Relaxed structures from a DFT study of the aqueous cleavage of the Si-O bond of Si(CH3)(OH)2-OSiH3 (a cluster model of a low-k organosilicate) by OH⁻ with N(CH3)4⁺; 3 further explicit waters, its parts already together

They can include metastable forms and fragments. Learned potentials proposed many of the starting structures.

The reactants' complex (5 C, 27 H, 1 N, 7 O and 2 Si atoms, singlet), relaxed in B3LYP-D4 in a continuum of water:
42
pbc="F F F"
C 3.175 -1.344 1.842
Si 1.616 -0.839 0.962
O 0.991 -2.207 0.26
O 0.561 -0.074 1.889
O 2.073 0.161 -0.295
Si 3.04 0.283 -1.607
O 0.137 2.528 1.629
C -0.601 1.921 -1.886
N -1.611 0.813 -1.908
C -2.141 0.598 -0.521
C -2.738 1.18 -2.825
C -0.961 -0.447 -2.394
O 1.171 0.228 4.465
O -1.81 -0.966 2.502
O -1.702 -2.752 0.469
H 2.95 -2.019 2.684
H 3.867 -1.868 1.162
H 3.7 -0.461 2.244
H 0.02 -2.379 0.308
H 0.313 1.544 1.711
H 4.458 0.02 -1.247
H 2.927 1.657 -2.152
H 2.633 -0.684 -2.659
H 0.423 2.897 2.477
H -1.094 2.835 -1.535
H 0.205 1.637 -1.202
H -0.214 2.059 -2.902
H -2.614 1.527 -0.183
H -1.303 0.337 0.133
H -2.872 -0.217 -0.55
H -3.202 2.102 -2.454
H -3.466 0.36 -2.828
H -2.331 1.335 -3.831
H -1.714 -1.243 -2.412
H -0.566 -0.268 -3.401
H -0.151 -0.709 -1.705
H 0.979 0.104 3.491
H 2.133 0.151 4.537
H -1.743 -1.356 3.385
H -0.881 -0.622 2.289
H -1.809 -3.655 0.803
H -1.848 -2.165 1.257

The products' complex (5 C, 27 H, 1 N, 7 O and 2 Si atoms, singlet), relaxed in B3LYP-D4 in a continuum of water:
42
pbc="F F F"
C 2.19 -2.479 -1.726
Si 2.283 -0.959 -0.687
O 1.091 -0.984 0.451
O 3.751 -0.9 0.068
O 1.073 1.13 1.91
Si -0.068 1.519 2.984
O 2.092 0.354 -1.67
C -3.572 0.75 -1.761
N -2.34 0.284 -1.047
C -2.715 -0.249 0.303
C -1.678 -0.8 -1.845
C -1.391 1.433 -0.88
O 3.636 0.672 2.299
O 1.74 2.602 -0.168
O -0.517 -3.117 0.984
H 2.993 -2.488 -2.48
H 1.225 -2.531 -2.253
H 2.292 -3.383 -1.106
H 1.015 -0.168 1.059
H 3.796 -0.354 0.896
H 0.509 2.021 4.27
H -0.982 2.591 2.485
H -0.938 0.355 3.337
H 1.991 1.228 -1.209
H -3.279 1.138 -2.744
H -4.253 -0.102 -1.873
H -4.043 1.539 -1.163
H -3.406 -1.089 0.167
H -1.803 -0.584 0.809
H -3.195 0.555 0.874
H -1.407 -0.392 -2.825
H -2.384 -1.631 -1.955
H -0.783 -1.126 -1.306
H -1.895 2.219 -0.307
H -1.111 1.801 -1.874
H -0.508 1.077 -0.343
H 3.764 0.173 3.12
H 2.65 0.866 2.257
H 1.473 2.111 0.67
H 2.578 3.037 0.047
H 0.047 -3.769 1.425
H 0.081 -2.35 0.806

An intermediate (5 C, 27 H, 1 N, 7 O and 2 Si atoms, singlet), relaxed in B3LYP-D4 in a continuum of water:
42
pbc="F F F"
C 0.247 -0.958 3.808
Si -0.139 -0.86 1.965
O 0.926 -1.66 0.894
O -1.218 -2.288 1.932
O 0.848 0.653 1.732
Si 1.85 1.664 2.493
O -1.486 0.027 1.408
C 0.574 1.967 -3.572
N 0.522 1.501 -2.149
C -0.005 2.604 -1.28
C 1.9 1.125 -1.694
C -0.382 0.308 -2.047
O 0.2 -3.265 -1.228
O -2.439 -3.23 -0.223
O -3.529 -0.638 -0.32
H -0.13 -1.873 4.291
H -0.206 -0.097 4.328
H 1.334 -0.903 3.987
H 1.665 -1.084 0.648
H -0.801 -3.061 2.336
H 1.219 2.325 3.672
H 3.086 0.988 2.987
H 2.281 2.741 1.559
H -1.229 0.944 1.24
H -0.44 2.237 -3.887
H 0.962 1.15 -4.192
H 1.237 2.839 -3.629
H -1.016 2.861 -1.619
H 0.662 3.468 -1.373
H -0.026 2.247 -0.244
H 2.548 2.004 -1.786
H 1.841 0.801 -0.649
H 2.266 0.31 -2.33
H 0.02 -0.489 -2.683
H -1.383 0.601 -2.385
H -0.414 -0.017 -1.004
H 0.496 -2.694 -0.48
H -0.753 -3.386 -1.037
H -2.933 -4.021 0.038
H -1.997 -2.895 0.617
H -3.334 -1.591 -0.431
H -2.822 -0.356 0.307
